Relaxed structures from a DFT study of an O vacancy near the interface of amorphous Al2O3 on amorphous SiO2

They can include metastable forms and reference structures, such as a clean host or a free molecule. Learned potentials proposed many of the starting structures, and made any amorphous part.

A periodic cell (Al52O147Si35, charge +1, net moment 1 μB), relaxed in r2SCAN:
234
Lattice="11 0 0 0 11 0 0 0 24.3453" pbc="T T T"
Al 2.402 8.39 0.018
Al 5.368 0.991 0.131
Al 2.522 2.912 0.13
O 2.89 6.341 0.174
Si 7.14 7.407 0.22
O 4.206 8.691 0.342
O 1.07 1.956 0.36
Si 8.918 5.146 0.392
O 4.09 2.152 0.508
Al 6.019 4.803 0.571
O 2.39 10.282 0.577
Al 0.894 0.215 0.722
Al 10.538 2.806 0.828
O 7.673 4.34 1.131
O 9.457 1.539 1.165
O 6.088 6.535 1.164
Al 9.861 7.758 1.195
O 8.103 8.307 1.218
O 9.561 6.036 1.63
Al 3.846 10.005 1.584
O 5.149 0.186 1.746
O 1.888 7.99 1.678
O 2.668 3.713 1.762
Al 2.407 6.308 1.911
O 5.46 4.099 2.072
Al 4.194 2.937 2.174
O 10.943 3.544 2.387
Al 8.513 1.267 2.544
O 0.624 10.869 2.473
O 10.529 8.53 2.563
Al 7.428 9.091 2.792
Al 1.265 9.198 2.829
O 7.502 10.835 2.783
Al 5.461 6.775 2.894
O 5.82 8.464 2.947
Al 7.153 4.102 2.981
Al 10.344 5.149 2.97
O 1.219 5.539 2.953
O 7.097 2.267 3.11
Al 1.542 3.684 3.18
O 3.717 6.427 3.161
O 3.072 9.888 3.157
Al 5.946 0.852 3.267
O 4.43 1.984 3.641
O 8.784 4.372 3.679
Al 0.327 0.886 3.88
O 9.606 1.366 3.944
O 1.676 1.996 3.877
O 6.392 5.612 3.92
O 8.407 8.389 4.053
O 10.177 6.268 4.308
Al 10.214 7.998 4.292
O 2.774 4.064 4.449
O 0.987 8.566 4.475
Al 3.06 5.753 4.743
Al 3.858 10.325 4.653
O 5.555 10.845 4.727
Al 3.166 2.341 4.992
Al 9.131 5.192 5.317
Al 9.416 2.382 5.378
O 10.9 3.289 5.415
O 0.23 10.924 5.421
O 2.992 0.548 5.608
O 3.592 8.829 5.577
Al 6.239 5.935 5.742
O 4.42 5.715 5.82
Al 7.903 8.22 5.751
Al 1.901 8.348 5.907
O 8.365 3.641 6.039
O 8.021 6.399 6.009
O 2.023 6.608 6.083
O 6.118 7.736 6.122
O 7.975 10.037 6.092
O 9.849 8.338 6.157
Al 6.506 0.016 6.27
Al 9.687 10.44 6.415
Al 1.564 0.163 6.565
O 9.447 1.253 6.73
O 3.561 2.964 6.716
O 10.311 5.467 6.697
O 6.529 1.628 6.764
Al 4.738 8.515 6.84
Al 0.019 3.934 7.005
O 6.122 4.591 7.012
Al 7.129 3.159 7.165
Al 4.371 4.554 7.268
O 1.708 9.514 7.274
O 5.697 9.927 7.38
Al 9.842 6.902 7.563
O 1.276 1.492 7.684
O 1.58 4.251 7.683
Al 1.905 5.961 7.776
O 10.299 10.535 8.084
Al 2.517 2.811 8.242
Al 10.497 1.359 8.269
O 3.586 5.898 8.337
O 10.146 3.16 8.372
O 0.52 6.902 8.463
O 3.887 8.727 8.49
O 9.03 8.211 8.585
O 8.723 5.799 8.741
O 7.395 3.362 8.969
O 4.307 3.667 9.032
Al 2.224 9.33 9.033
Al 5.43 9.453 9.04
Al 8.996 4.141 9.309
Al 10.22 9.304 9.325
Al 7.904 7.198 9.451
O 6.323 8.065 9.68
O 5.236 0.005 9.815
Al 5.902 3.752 9.841
O 1.975 2.69 9.956
O 2.484 10.832 9.998
O 10.787 1.026 10.119
Al 3.765 5.342 10.139
O 1.836 5.391 10.21
Al 0.766 6.802 10.254
O 5.7 5.364 10.412
O 2.002 8.101 10.376
O 8.125 1.016 10.465
Al 6.459 0.897 10.764
Al 1.555 1.212 10.81
O 9.482 9.844 10.785
O 9.674 4.193 10.91
Si 9.514 0.415 11.023
O 10.384 7.332 11.137
O 5.935 2.57 11.216
O 4.09 6.841 11.199
O 7.855 6.836 11.159
Al 3.987 10.792 11.183
Al 1.593 3.917 11.313
Al 5.949 6.991 11.279
Si 2.995 7.927 11.702
O 3.369 4.124 11.764
O 3.751 9.28 11.933
O 5.701 0.044 12.094
O 3.069 0.96 12.127
O 0.876 2.3 12.173
Si 9.131 7.19 12.159
O 7.577 4.119 12.427
Si 9.182 4.394 12.439
O 9.804 0.805 12.555
O 0.918 4.946 12.591
Si 6.424 3.099 12.767
O 2.036 7.359 12.845
O 6.096 7.831 12.814
O 9.344 5.869 13.05
O 8.654 8.367 13.154
Si 10.654 2.004 13.254
Si 3.661 4.034 13.381
O 9.78 3.32 13.454
O 5.269 3.915 13.517
O 6.869 1.757 13.563
Si 1.602 5.972 13.612
Si 6.062 0.327 13.655
Si 3.199 1.107 13.774
Si 7.155 8.483 13.836
O 3.031 2.69 14.05
O 3.01 5.3 14.14
O 6.909 10.085 14.171
O 4.632 0.594 14.339
O 2.103 0.173 14.474
O 0 1.555 14.747
O 0.588 6.414 14.758
O 7.124 7.765 15.275
Si 0.976 0.579 15.577
Si 10.924 6.515 16.216
O 0.224 10.304 16.158
O 9.754 5.416 16.448
O 10.261 7.973 16.466
O 1.69 1.368 16.759
Si 6.87 7.854 16.87
O 5.378 7.314 17.188
O 1.117 6.295 17.267
Si 10.647 9.306 17.293
O 7.076 9.428 17.33
O 8.132 1.189 17.623
O 1.703 3.769 17.639
O 7.764 6.722 17.598
Si 8.811 5.511 17.777
O 3.19 8.342 17.902
O 8.158 4.013 17.972
Si 1.818 2.238 18.093
O 9.429 9.984 18.085
Si 7.947 10.595 18.111
Si 1.855 5.255 18.239
O 3.412 5.709 18.242
Si 4.21 7.131 18.261
O 0.684 8.934 18.455
Si 7.983 2.522 18.613
O 3.264 1.971 18.775
O 9.746 6.053 18.99
Si 2.184 8.981 18.988
O 0.708 1.759 19.194
O 6.495 2.29 19.246
O 2.571 10.508 19.242
O 7.266 10.774 19.582
O 1.121 5.233 19.692
O 4.731 7.277 19.809
Si 3.299 0.785 19.882
O 9.03 2.432 19.869
O 4.799 0.405 20.208
Si 6.303 0.955 20.168
Si 10.68 5.732 20.275
O 2.344 8.096 20.334
Si 0.777 1.402 20.794
Si 3.685 7.515 21.035
O 9.742 4.702 21.087
O 10.972 0.086 21.246
O 2.369 1.249 21.151
Si 9.564 3.136 21.244
O 0.005 6.843 21.365
O 0.046 2.582 21.614
O 6.592 1.343 21.682
O 3.404 6.187 21.898
O 4.312 8.628 22.027
O 9.909 8.968 22.126
O 8.529 2.863 22.452
Si 10.107 10.514 22.51
Si 0.021 7.875 22.59
O 8.682 0.246 22.696
Si 7.707 1.519 22.823
O 1.529 8.369 22.9
O 2.505 4.065 23.233
Si 3.447 5.359 23.28
Si 5.064 9.14 23.328
O 5.131 10.712 23.373
O 6.477 8.354 23.481
O 4.974 4.899 23.595
O 8.017 6.219 23.86
O 10.84 10.53 23.934
O 10.513 7.343 24.032
O 6.899 1.718 24.208
O 10.034 4.173 24.206

A periodic cell (Al52O147Si35, charge +2), relaxed in r2SCAN:
234
Lattice="11 0 0 0 11 0 0 0 24.3453" pbc="T T T"
Al 2.392 8.403 0.012
Al 5.4 0.99 0.11
Al 2.53 2.887 0.113
O 2.899 6.341 0.161
Si 7.146 7.384 0.226
O 4.195 8.714 0.342
O 1.069 1.946 0.386
Si 8.931 5.13 0.401
O 4.099 2.126 0.491
Al 6.035 4.778 0.567
O 2.354 10.292 0.606
Al 0.85 0.217 0.783
Al 10.546 2.789 0.871
O 7.69 4.326 1.148
O 6.096 6.512 1.172
Al 9.877 7.75 1.174
O 8.112 8.282 1.226
O 9.505 1.504 1.264
O 9.583 6.027 1.635
Al 3.83 10.032 1.568
O 5.167 0.179 1.732
O 1.888 7.983 1.674
O 2.692 3.686 1.753
Al 2.423 6.308 1.89
O 5.478 4.071 2.074
Al 4.216 2.9 2.154
O 10.953 3.531 2.434
O 0.608 10.858 2.544
Al 8.538 1.222 2.624
O 10.541 8.488 2.568
Al 7.456 9.045 2.811
Al 1.271 9.19 2.832
O 7.517 10.79 2.81
Al 5.478 6.74 2.894
Al 7.17 4.06 2.973
Al 10.361 5.144 2.971
O 1.253 5.528 2.957
O 5.856 8.416 3.003
O 7.109 2.232 3.119
O 3.731 6.408 3.147
Al 1.577 3.658 3.155
O 3.088 9.871 3.157
Al 5.959 0.821 3.254
O 4.438 1.958 3.639
O 8.788 4.363 3.689
O 1.688 1.969 3.875
O 6.407 5.577 3.94
Al 0.317 0.876 3.966
O 9.568 1.271 4.073
O 8.432 8.31 4.07
Al 10.24 7.941 4.284
O 10.217 6.207 4.36
O 2.769 4.042 4.462
O 0.994 8.553 4.482
Al 3.881 10.3 4.643
Al 3.035 5.742 4.703
O 5.579 10.801 4.711
Al 3.168 2.32 4.979
Al 9.14 5.09 5.317
O 0.246 10.859 5.51
O 3.025 0.527 5.614
Al 9.415 2.13 5.607
O 10.953 2.928 5.617
O 3.609 8.809 5.592
Al 6.227 5.896 5.729
O 4.397 5.724 5.805
Al 7.929 8.161 5.762
Al 1.914 8.326 5.907
O 1.979 6.58 6.049
O 8.424 3.524 6.099
O 8.077 6.329 6.083
O 8.031 9.951 6.12
O 6.16 7.677 6.157
O 9.878 8.262 6.19
Al 6.578 10.962 6.21
Al 1.615 0.149 6.572
Al 9.768 10.197 6.568
O 6.604 1.582 6.669
O 3.536 2.945 6.733
O 10.33 5.311 6.711
Al 4.788 8.505 6.824
O 9.468 0.981 6.967
O 6.083 4.56 6.997
Al 7.086 3.127 7.146
Al 10.992 3.769 7.096
Al 4.307 4.568 7.238
O 1.748 9.492 7.307
O 5.743 9.927 7.343
Al 9.699 6.748 7.505
O 1.539 4.198 7.742
Al 1.774 5.928 7.712
O 1.311 1.371 7.795
Al 2.513 2.78 8.274
O 3.469 5.912 8.295
O 10.378 10.188 8.319
Al 10.555 1.163 8.407
O 0.39 6.911 8.421
O 10.138 2.979 8.46
O 8.735 8.034 8.5
O 3.981 8.746 8.482
O 8.655 5.616 8.733
O 7.31 3.289 8.957
O 4.255 3.715 9.036
Al 2.423 9.418 8.96
Al 5.511 9.513 9.012
Al 8.96 3.966 9.328
Al 7.648 6.928 9.355
Al 9.731 9.058 9.504
O 6.253 8.065 9.67
O 5.318 0.059 9.803
Al 5.855 3.81 9.82
O 1.95 2.69 9.988
O 2.551 10.879 9.966
Al 3.681 5.374 10.077
O 10.823 0.882 10.23
O 1.743 5.437 10.214
Al 0.704 6.845 10.176
O 1.879 8.235 10.225
O 5.716 5.476 10.286
O 8.175 1.261 10.573
Al 6.493 1.018 10.771
O 10.239 7.639 10.837
O 9.114 9.934 10.826
Al 1.586 1.214 10.873
O 9.703 4.147 10.888
Si 9.467 0.464 11.12
O 7.787 6.848 11.106
O 3.996 6.889 11.108
O 5.93 2.685 11.23
Al 4.042 10.843 11.181
Al 1.559 3.928 11.309
Al 5.857 7.086 11.253
Si 2.892 7.987 11.573
O 3.365 4.204 11.695
O 3.699 9.302 11.848
Si 9.058 7.299 12.028
O 5.698 0.148 12.086
O 3.071 0.986 12.119
O 0.866 2.309 12.204
O 7.61 4.249 12.447
Si 9.23 4.45 12.401
O 9.817 0.804 12.647
O 0.905 4.911 12.615
O 1.841 7.378 12.618
Si 6.445 3.224 12.77
O 9.513 5.985 12.82
O 6.042 7.925 12.772
O 8.602 8.409 13.089
Si 10.651 2.05 13.307
Si 3.671 4.155 13.317
O 9.773 3.378 13.45
O 5.28 4.071 13.467
O 6.86 1.867 13.56
Si 1.56 6.029 13.552
Si 6.061 0.43 13.656
Si 3.196 1.208 13.768
Si 7.111 8.557 13.804
O 3.057 2.805 13.985
O 3.026 5.456 14.029
O 6.901 10.167 14.132
O 4.628 0.69 14.333
O 2.089 0.289 14.463
O 0.592 6.506 14.713
O 10.996 1.652 14.811
O 7.095 7.826 15.228
Si 0.979 0.645 15.608
O 0.242 10.342 16.14
Si 10.941 6.56 16.191
O 9.774 5.453 16.393
O 10.28 8.014 16.453
O 1.712 1.392 16.799
Si 6.883 7.896 16.84
O 1.149 6.311 17.21
O 5.396 7.365 17.178
Si 10.673 9.344 17.288
O 7.116 9.464 17.291
O 7.785 6.747 17.525
O 8.156 1.22 17.6
O 1.724 3.793 17.653
Si 8.827 5.535 17.727
O 8.176 4.037 17.927
O 3.224 8.401 17.916
Si 1.838 2.27 18.133
O 9.459 10.023 18.081
Si 7.974 10.63 18.093
Si 1.878 5.295 18.217
O 3.432 5.754 18.21
Si 4.233 7.174 18.258
O 0.715 8.96 18.439
Si 8.001 2.553 18.591
O 3.286 1.999 18.803
O 9.759 6.077 18.94
Si 2.204 9.014 19.006
O 0.731 1.787 19.235
O 6.515 2.313 19.227
O 2.564 10.539 19.301
O 7.284 10.798 19.558
O 1.139 5.302 19.665
O 9.048 2.475 19.848
O 4.751 7.287 19.808
Si 3.317 0.816 19.914
Si 6.322 0.978 20.149
O 4.821 0.42 20.204
Si 10.688 5.781 20.237
O 2.359 8.098 20.332
Si 0.806 1.433 20.838
Si 3.698 7.51 21.031
O 9.772 4.742 21.058
O 2.403 1.306 21.188
Si 9.573 3.18 21.226
O 0.042 0.103 21.325
O 10.985 6.911 21.314
O 0.037 2.607 21.633
O 6.612 1.358 21.665
O 3.416 6.177 21.889
O 4.311 8.62 22.037
O 9.889 9.005 22.149
O 8.51 2.938 22.421
Si 0.004 7.898 22.574
Si 10.122 10.541 22.554
O 8.727 0.332 22.707
Si 7.719 1.577 22.802
O 1.511 8.387 22.901
O 2.509 4.057 23.234
Si 3.456 5.35 23.273
Si 5.073 9.134 23.328
O 5.168 10.704 23.363
O 6.475 8.331 23.494
O 4.979 4.884 23.601
O 8.019 6.192 23.869
O 10.501 7.317 24.004
O 10.803 10.499 24.008
O 6.91 1.764 24.191
O 10.045 4.142 24.236

A periodic cell (Al52O147Si35), relaxed in r2SCAN:
234
Lattice="11 0 0 0 11 0 0 0 24.3453" pbc="T T T"
Al 2.395 8.399 0.049
Al 5.352 0.993 0.138
Al 2.503 2.907 0.151
O 2.879 6.332 0.204
Si 7.135 7.414 0.25
O 1.053 1.944 0.371
Si 8.904 5.148 0.417
O 4.203 8.687 0.36
O 4.079 2.16 0.517
Al 6.002 4.813 0.589
O 2.401 10.282 0.601
Al 0.898 0.203 0.754
Al 10.521 2.801 0.843
O 7.653 4.344 1.143
O 9.438 1.532 1.163
O 6.073 6.541 1.179
Al 9.856 7.754 1.241
O 8.098 8.307 1.25
Al 3.853 9.987 1.623
O 5.141 0.184 1.743
O 9.548 6.031 1.655
O 1.869 7.988 1.699
O 2.634 3.702 1.776
Al 2.385 6.304 1.94
O 5.437 4.109 2.082
Al 4.17 2.952 2.19
O 10.919 3.537 2.398
O 0.633 10.851 2.502
Al 8.51 1.265 2.557
O 10.522 8.527 2.61
Al 7.412 9.091 2.833
O 7.499 10.835 2.784
Al 5.435 6.778 2.917
O 5.794 8.471 2.94
Al 1.266 9.177 2.884
Al 7.132 4.11 3.006
Al 10.319 5.137 3.003
O 1.188 5.532 2.962
O 7.088 2.27 3.101
Al 1.512 3.68 3.21
O 3.69 6.433 3.186
O 3.074 9.857 3.19
Al 5.929 0.861 3.262
O 4.418 1.989 3.637
O 8.761 4.369 3.701
Al 0.327 0.858 3.916
O 9.616 1.366 3.946
O 1.653 1.992 3.91
O 6.369 5.616 3.929
O 8.383 8.372 4.085
O 10.165 6.266 4.33
Al 10.198 7.994 4.339
O 2.771 4.065 4.437
O 0.991 8.535 4.522
Al 3.866 10.278 4.695
O 5.548 10.832 4.684
Al 3.032 5.752 4.784
Al 3.16 2.336 4.997
Al 9.416 2.409 5.368
O 10.868 3.381 5.386
Al 9.138 5.199 5.361
O 0.256 10.88 5.448
O 3.001 0.532 5.608
O 3.569 8.81 5.649
O 4.409 5.702 5.825
Al 6.221 5.947 5.766
Al 7.888 8.217 5.805
O 7.998 6.391 6.009
Al 1.88 8.324 5.985
O 8.384 3.66 6.075
O 1.998 6.582 6.131
O 7.976 10.055 6.064
Al 6.513 0.047 6.214
O 6.102 7.742 6.16
O 9.842 8.357 6.179
Al 9.685 10.441 6.428
Al 1.596 0.147 6.585
O 6.561 1.683 6.61
O 9.524 1.261 6.687
O 3.525 2.959 6.695
O 10.297 5.501 6.747
Al 4.749 8.547 6.925
Al 10.97 3.938 7.027
O 6.104 4.604 7.036
Al 7.121 3.18 7.166
Al 4.342 4.549 7.276
O 5.646 10.013 7.287
O 1.681 9.517 7.365
Al 9.826 6.947 7.622
O 1.257 1.448 7.7
O 1.541 4.234 7.688
Al 1.84 5.946 7.851
Al 2.505 2.804 8.247
O 9.984 10.505 8.192
Al 10.484 1.299 8.317
O 3.545 5.872 8.347
O 10.129 3.101 8.381
O 0.476 6.992 8.459
O 8.717 8.13 8.483
O 4.025 8.761 8.544
O 8.749 5.7 8.786
O 7.365 3.313 8.969
O 4.257 3.612 8.985
Al 2.457 9.387 9.013
Al 5.85 9.615 9.022
Al 8.642 9.791 9.159
Al 8.995 4.045 9.36
Al 7.772 6.998 9.432
O 6.233 7.899 9.645
O 5.152 0.119 9.712
Al 5.834 3.663 9.837
O 1.916 2.727 9.94
O 2.492 10.878 9.95
Al 3.712 5.337 10.142
O 10.861 0.964 10.158
O 1.745 5.463 10.177
Al 0.683 6.905 10.237
O 1.904 8.232 10.314
O 5.614 5.287 10.423
Al 6.649 0.716 10.566
Al 1.592 1.229 10.808
O 8.307 1.246 10.777
O 9.345 9.853 10.765
O 9.801 4.14 10.909
Si 9.63 0.375 11.133
O 5.922 2.428 11.129
O 4.006 6.869 11.138
Al 4.051 10.827 11.097
O 7.793 6.736 11.166
Al 5.867 6.964 11.244
O 10.336 7.268 11.203
Al 1.495 3.954 11.272
Si 2.938 7.99 11.629
O 3.309 4.148 11.686
O 3.704 9.33 11.882
O 5.813 10.942 11.967
O 3.107 0.981 12.063
O 0.923 2.329 12.188
Si 9.07 7.082 12.164
O 7.599 4.002 12.251
Si 9.19 4.293 12.405
Si 6.437 2.993 12.626
O 0.901 4.938 12.617
O 10.107 0.601 12.662
O 1.992 7.38 12.77
O 6.026 7.78 12.8
O 9.283 5.755 13.065
O 8.6 8.257 13.166
Si 10.747 1.963 13.287
Si 3.69 4.034 13.283
O 9.725 3.179 13.413
O 5.299 3.881 13.35
Si 6.102 0.264 13.53
O 6.878 1.708 13.513
Si 1.633 5.987 13.568
Si 3.244 1.112 13.701
Si 7.099 8.423 13.809
O 3.096 2.696 14.003
O 3.067 5.321 14.048
O 6.906 10.03 14.138
O 4.664 0.534 14.21
O 2.143 0.201 14.439
O 0.112 1.665 14.823
O 0.672 6.42 14.771
O 7.051 7.729 15.269
Si 1.061 0.608 15.579
O 0.278 10.336 16.144
Si 10.978 6.52 16.208
O 10.323 7.984 16.448
O 9.801 5.427 16.45
O 1.815 1.325 16.789
Si 6.87 7.84 16.863
O 5.4 7.283 17.247
O 1.14 6.287 17.295
Si 10.688 9.33 17.261
O 7.089 9.416 17.318
O 8.148 1.191 17.605
O 7.802 6.728 17.581
O 1.704 3.746 17.667
Si 8.848 5.519 17.769
O 3.199 8.309 17.92
O 8.196 4.017 17.97
O 9.45 9.992 18.038
Si 1.863 2.216 18.113
Si 7.964 10.591 18.079
Si 1.862 5.236 18.262
O 3.422 5.678 18.281
Si 4.218 7.102 18.298
O 0.706 8.97 18.449
Si 8.01 2.52 18.598
O 3.297 1.992 18.835
O 9.762 6.061 19.002
Si 2.201 8.981 18.992
O 0.743 1.707 19.195
O 6.524 2.288 19.24
O 2.628 10.499 19.238
O 7.294 10.768 19.558
O 1.123 5.219 19.715
O 4.718 7.259 19.85
Si 3.331 0.774 19.906
O 9.057 2.417 19.857
O 4.835 0.397 20.22
Si 6.338 0.948 20.157
Si 10.681 5.722 20.294
O 2.334 8.106 20.35
Si 0.798 1.381 20.802
O 9.729 4.687 21.083
Si 3.664 7.513 21.065
O 2.385 1.207 21.175
Si 9.587 3.117 21.236
O 10.964 0.091 21.279
O 0.006 6.812 21.407
O 0.085 2.595 21.588
O 6.633 1.328 21.669
O 3.37 6.186 21.924
O 4.306 8.62 22.051
O 9.926 8.955 22.135
O 8.575 2.816 22.455
Si 10.112 10.497 22.542
Si 0.025 7.86 22.622
O 8.676 0.204 22.74
Si 7.72 1.495 22.837
O 1.535 8.354 22.923
O 2.493 4.059 23.252
Si 3.43 5.357 23.307
Si 5.059 9.143 23.349
O 5.122 10.715 23.373
O 6.477 8.364 23.508
O 4.963 4.906 23.605
O 8.012 6.229 23.882
O 10.853 10.509 23.96
O 10.51 7.355 24.07
O 6.883 1.719 24.197
O 10.015 4.172 24.221

A periodic cell (Al52O147Si35, charge +1, net moment 1 μB), relaxed in r2SCAN:
234
Lattice="11 0 0 0 11 0 0 0 24.3453" pbc="T T T"
Al 2.409 8.382 0.029
Al 5.377 0.985 0.129
Al 2.527 2.899 0.135
O 2.897 6.331 0.187
Si 7.147 7.396 0.235
O 1.077 1.942 0.372
Si 8.926 5.135 0.407
O 4.214 8.682 0.353
O 4.098 2.145 0.51
Al 6.028 4.796 0.578
O 2.4 10.274 0.588
Al 0.901 0.201 0.738
Al 10.546 2.793 0.841
O 7.68 4.329 1.144
O 9.472 1.522 1.179
O 6.093 6.525 1.176
Al 9.87 7.745 1.211
O 8.111 8.292 1.236
O 9.568 6.022 1.648
Al 3.854 9.995 1.594
O 5.157 0.177 1.742
O 1.89 7.98 1.688
O 2.67 3.7 1.767
Al 2.41 6.299 1.921
O 5.467 4.091 2.079
Al 4.199 2.932 2.176
O 10.947 3.528 2.403
O 0.639 10.852 2.492
Al 8.528 1.246 2.557
O 10.537 8.514 2.584
Al 7.434 9.073 2.813
O 7.514 10.817 2.785
Al 5.462 6.76 2.906
Al 1.276 9.179 2.852
Al 7.157 4.089 2.991
Al 10.346 5.131 2.988
O 1.22 5.529 2.962
O 5.824 8.449 2.962
O 7.111 2.252 3.112
Al 1.549 3.676 3.189
O 3.715 6.423 3.175
O 3.086 9.867 3.171
Al 5.952 0.844 3.256
O 4.44 1.98 3.64
O 8.786 4.352 3.7
Al 0.344 0.871 3.897
O 1.684 1.988 3.898
O 6.392 5.597 3.934
O 9.619 1.334 3.963
O 8.409 8.364 4.074
O 10.185 6.247 4.33
Al 10.22 7.976 4.306
O 2.787 4.062 4.447
O 0.997 8.545 4.498
Al 3.876 10.298 4.665
O 5.569 10.828 4.701
Al 3.047 5.754 4.759
Al 3.181 2.34 4.993
Al 9.143 5.17 5.34
Al 9.417 2.365 5.389
O 10.89 3.291 5.424
O 0.282 10.89 5.439
O 3.029 0.54 5.615
O 3.575 8.825 5.623
O 4.414 5.721 5.829
Al 6.237 5.929 5.753
Al 7.913 8.202 5.781
O 8.028 6.377 6.028
Al 1.883 8.333 5.955
O 8.378 3.628 6.073
O 2.002 6.592 6.109
O 6.128 7.726 6.137
O 8.001 10.033 6.085
Al 6.535 0.026 6.225
O 9.865 8.339 6.165
Al 9.727 10.412 6.387
Al 1.617 0.158 6.574
O 9.51 1.216 6.719
O 6.559 1.643 6.695
O 3.537 2.966 6.713
O 10.309 5.451 6.73
Al 4.762 8.525 6.859
Al 10.984 3.898 7.035
O 6.104 4.598 7.042
Al 7.115 3.167 7.176
Al 4.337 4.565 7.272
O 1.706 9.518 7.35
O 5.695 9.964 7.313
Al 9.81 6.891 7.579
O 1.276 1.444 7.712
O 1.543 4.233 7.705
Al 1.828 5.952 7.81
O 10.124 10.444 8.149
Al 10.507 1.286 8.302
Al 2.511 2.811 8.258
O 3.526 5.892 8.343
O 10.132 3.078 8.396
O 0.457 6.971 8.446
O 8.711 8.078 8.456
O 4.019 8.757 8.521
O 8.739 5.677 8.782
O 7.352 3.314 8.991
O 4.254 3.647 9.015
Al 2.437 9.391 9.001
Al 5.657 9.514 9.015
Al 8.862 9.688 9.096
Al 8.993 4.029 9.362
Al 7.765 6.969 9.444
O 6.266 7.964 9.687
O 5.263 0.055 9.778
Al 5.838 3.724 9.843
O 2.535 10.887 9.947
O 1.919 2.719 9.956
Al 3.693 5.353 10.14
O 10.839 0.939 10.154
O 1.741 5.46 10.201
Al 0.672 6.892 10.224
O 1.894 8.235 10.291
O 5.629 5.349 10.407
Al 6.541 0.879 10.733
O 8.236 1.164 10.658
Al 1.584 1.226 10.824
O 9.324 9.835 10.751
O 9.75 4.127 10.928
Si 9.584 0.373 11.107
O 4.002 6.883 11.139
Al 4.038 10.822 11.146
O 5.889 2.526 11.193
O 7.782 6.747 11.179
O 10.313 7.287 11.168
Al 1.499 3.951 11.291
Al 5.866 6.992 11.282
Si 2.911 7.983 11.624
O 3.309 4.167 11.71
O 3.692 9.315 11.884
O 5.743 0.016 12.057
O 3.09 0.981 12.091
O 0.885 2.304 12.192
Si 9.068 7.116 12.165
O 7.577 4.061 12.324
Si 9.181 4.327 12.434
O 9.986 0.642 12.639
O 0.872 4.921 12.627
Si 6.404 3.083 12.719
O 1.936 7.373 12.734
O 6.024 7.835 12.813
O 9.296 5.797 13.068
O 8.594 8.306 13.147
Si 10.697 1.962 13.293
Si 3.647 4.074 13.32
O 9.712 3.207 13.437
O 5.26 3.956 13.427
Si 6.063 0.317 13.626
O 6.843 1.762 13.553
Si 1.573 6 13.573
Si 3.204 1.136 13.738
Si 7.104 8.465 13.828
O 3.052 2.723 14.01
O 3.011 5.358 14.069
O 6.896 10.075 14.164
O 4.625 0.588 14.293
O 2.101 0.209 14.44
O 0.601 6.461 14.748
O 0.045 1.618 14.816
O 7.075 7.755 15.271
Si 1.018 0.595 15.594
Si 10.938 6.527 16.208
O 0.264 10.312 16.16
O 9.769 5.426 16.438
O 10.278 7.984 16.472
O 1.771 1.34 16.781
Si 6.868 7.852 16.87
O 5.384 7.31 17.213
O 1.131 6.283 17.254
Si 10.668 9.319 17.292
O 7.091 9.425 17.323
O 8.134 1.193 17.612
O 1.712 3.754 17.647
O 7.777 6.723 17.584
Si 8.824 5.514 17.767
O 3.192 8.333 17.917
O 8.173 4.015 17.965
Si 1.851 2.228 18.11
O 9.446 10.003 18.071
Si 7.957 10.598 18.1
Si 1.861 5.247 18.236
O 3.417 5.699 18.248
Si 4.212 7.122 18.278
O 0.694 8.944 18.464
Si 7.993 2.523 18.606
O 3.29 1.982 18.813
O 9.753 6.055 18.986
Si 2.192 8.983 19.002
O 0.732 1.737 19.199
O 6.508 2.29 19.248
O 2.593 10.507 19.254
O 7.282 10.773 19.574
O 1.124 5.234 19.688
O 4.728 7.264 19.826
Si 3.318 0.78 19.904
O 9.044 2.428 19.861
O 4.819 0.396 20.221
Si 6.321 0.952 20.168
Si 10.684 5.731 20.273
O 2.345 8.099 20.35
Si 0.793 1.39 20.802
Si 3.682 7.507 21.049
O 9.747 4.696 21.08
O 2.382 1.237 21.172
Si 9.576 3.13 21.237
O 10.986 0.078 21.266
O 0.007 6.835 21.371
O 0.059 2.579 21.608
O 6.613 1.335 21.682
O 3.398 6.178 21.91
O 4.316 8.614 22.043
O 9.916 8.96 22.138
O 8.546 2.855 22.45
Si 10.118 10.504 22.526
Si 0.024 7.862 22.601
O 8.696 0.24 22.712
Si 7.721 1.514 22.827
O 1.532 8.354 22.915
O 2.509 4.055 23.242
Si 3.451 5.35 23.292
Si 5.073 9.13 23.338
O 5.142 10.702 23.375
O 6.487 8.345 23.496
O 4.979 4.892 23.604
O 8.021 6.206 23.875
O 10.512 7.328 24.043
O 10.848 10.511 23.952
O 6.906 1.717 24.207
O 10.041 4.16 24.22
